Relaxed structures: Fm-3m TiN(100) on F-43m ZnS(110)

9 cells of TiN(100) on 4 of ZnS(110), with [01-2] along [1-1-1]; the film is strained by +3.6% and −2.3% in the plane and −0.1% along its normal. The learned potential PET-MAD placed the film on the substrate, for up to three pairs of terminations. DFT then relaxed up to 6 Å on each side of the interface, with the rest of the substrate held and the rest of the film rigid, and the same atoms of each slab alone.

The strained slab of Fm-3m TiN(100) alone (54 N and 54 Ti atoms), relaxed in r2SCAN+rVV10:
108
Lattice="7.595 5.3705 0 -7.595 5.3705 0 0 0 24" pbc="T T F"
N -0.206 0.862 6.688
N -2.737 2.652 6.688
N 1.482 3.249 6.688
N -5.269 4.442 6.688
N -1.049 5.039 6.688
N 3.17 5.636 6.688
N -3.581 6.829 6.688
N 0.638 7.426 6.688
N -1.893 9.216 6.688
Ti -0.628 2.95 6.856
Ti 3.592 3.547 6.856
Ti -3.16 4.74 6.856
Ti 1.06 5.337 6.856
Ti 5.279 5.934 6.856
Ti -5.691 6.531 6.856
Ti -1.471 7.127 6.856
Ti 2.748 7.724 6.856
Ti 0.216 9.514 6.856
N -0.627 2.95 8.826
N 3.592 3.547 8.826
N -3.159 4.74 8.826
N 1.06 5.337 8.826
N 5.28 5.934 8.826
N -5.691 6.53 8.826
N -1.471 7.127 8.826
N 2.748 7.724 8.826
N 0.216 9.514 8.826
Ti -0.205 0.862 8.869
Ti -2.737 2.652 8.868
Ti 1.482 3.249 8.869
Ti -5.269 4.442 8.868
Ti -1.049 5.039 8.868
Ti 3.17 5.635 8.868
Ti -3.581 6.829 8.868
Ti 0.639 7.426 8.868
Ti -1.893 9.216 8.868
Ti -0.627 2.95 10.922
Ti 3.593 3.547 10.922
Ti -3.158 4.74 10.922
Ti 1.061 5.337 10.922
Ti 5.28 5.934 10.922
Ti -5.691 6.53 10.922
Ti -1.471 7.127 10.922
Ti 2.749 7.724 10.922
Ti 0.217 9.514 10.922
N -0.205 0.861 10.974
N -2.737 2.651 10.974
N 1.483 3.248 10.974
N -5.268 4.442 10.974
N -1.049 5.038 10.974
N 3.171 5.635 10.974
N -3.581 6.829 10.974
N 0.639 7.425 10.974
N -1.893 9.215 10.974
N -0.626 2.949 13.041
N 3.594 3.546 13.041
N -3.157 4.74 13.041
N 1.062 5.336 13.041
N 5.282 5.933 13.041
N -5.689 6.53 13.041
N -1.47 7.126 13.041
N 2.75 7.723 13.041
N 0.218 9.513 13.041
Ti -0.206 0.863 13.068
Ti -2.738 2.653 13.068
Ti 1.482 3.249 13.068
Ti -5.269 4.443 13.068
Ti -1.05 5.04 13.068
Ti 3.17 5.636 13.068
Ti -3.582 6.83 13.068
Ti 0.638 7.427 13.068
Ti -1.894 9.217 13.068
Ti -0.627 2.949 15.145
Ti 3.592 3.546 15.145
Ti -3.159 4.739 15.145
Ti 1.06 5.336 15.145
Ti 5.28 5.933 15.145
Ti -5.691 6.529 15.145
Ti -1.471 7.126 15.145
Ti 2.748 7.723 15.145
Ti 0.216 9.513 15.145
N -0.204 0.86 15.164
N -2.735 2.65 15.164
N 1.484 3.247 15.164
N -5.267 4.44 15.164
N -1.048 5.037 15.164
N 3.172 5.634 15.164
N -3.579 6.827 15.164
N 0.64 7.424 15.164
N -1.891 9.214 15.164
Ti -0.204 0.86 17.138
Ti -2.735 2.65 17.138
Ti 1.484 3.247 17.138
Ti -5.267 4.44 17.138
Ti -1.048 5.037 17.138
Ti 3.172 5.634 17.138
Ti -3.579 6.827 17.138
Ti 0.64 7.424 17.138
Ti -1.892 9.214 17.138
N -0.625 2.95 17.31
N 3.595 3.547 17.31
N -3.157 4.74 17.31
N 1.063 5.337 17.31
N 5.282 5.934 17.31
N -5.688 6.53 17.31
N -1.469 7.127 17.31
N 2.751 7.724 17.31
N 0.219 9.514 17.31
